Relaxed crystal structures

ThH2S (Pmmn), relaxed in r2SCAN:
{"group": "Pmmn", "origin": 2, "cell": {"a": 3.93, "b": 5.547, "c": 5.259}, "sites": [["Th", "2a", 0.25, 0.25, 0.2052], ["H", "4e", 0.25, 0.5487, 0.8989], ["S", "2b", 0.25, 0.75, 0.3951]]}

ThAsH (P-6m2), relaxed in r2SCAN:
{"group": "P-6m2", "cell": {"a": 4.055, "c": 3.996}, "sites": [["Th", "1a", 0, 0, 0], ["As", "1d", "1/3", "2/3", 0.5], ["H", "1e", "2/3", "1/3", 0]]}

Th2SiH2S (P-6m2), relaxed in r2SCAN:
{"group": "P-6m2", "cell": {"a": 4.021, "c": 7.847}, "sites": [["Th", "2g", 0, 0, 0.2468], ["Si", "1c", "1/3", "2/3", 0], ["S", "1d", "1/3", "2/3", 0.5], ["H", "2i", "2/3", "1/3", 0.2479]]}

ThRuH2 (P-6m2), relaxed in r2SCAN:
{"group": "P-6m2", "cell": {"a": 4.176, "c": 3.622}, "sites": [["Th", "1a", 0, 0, 0], ["Ru", "1d", "1/3", "2/3", 0.5], ["H", "1e", "2/3", "1/3", 0], ["H", "1c", "1/3", "2/3", 0]]}

ThSiH2 (P3m1), relaxed in r2SCAN:
{"group": "P3m1", "cell": {"a": 4.143, "c": 4}, "sites": [["Th", "1a", 0, 0, 0], ["Si", "1b", "1/3", "2/3", 0.5262], ["H", "1b", "1/3", "2/3", 0.1278], ["H", "1c", "2/3", "1/3", 0.9921]]}

ThAsH (P63/mmc), relaxed in r2SCAN:
{"group": "P6_3/mmc", "cell": {"a": 4.069, "c": 7.782}, "sites": [["Th", "2c", "1/3", "2/3", 0.25], ["As", "2a", 0, 0, 0], ["H", "2d", "1/3", "2/3", 0.75]]}

Th2SiH2S (P-3m1), relaxed in r2SCAN:
{"group": "P-3m1", "cell": {"a": 4.036, "c": 7.621}, "sites": [["Th", "2d", "1/3", "2/3", 0.2453], ["Si", "1a", 0, 0, 0], ["S", "1b", 0, 0, 0.5], ["H", "2d", "1/3", "2/3", 0.7418]]}

ThIrH (P-6m2), relaxed in r2SCAN:
{"group": "P-6m2", "cell": {"a": 3.994, "c": 3.779}, "sites": [["Th", "1a", 0, 0, 0], ["Ir", "1d", "1/3", "2/3", 0.5], ["H", "1e", "2/3", "1/3", 0]]}
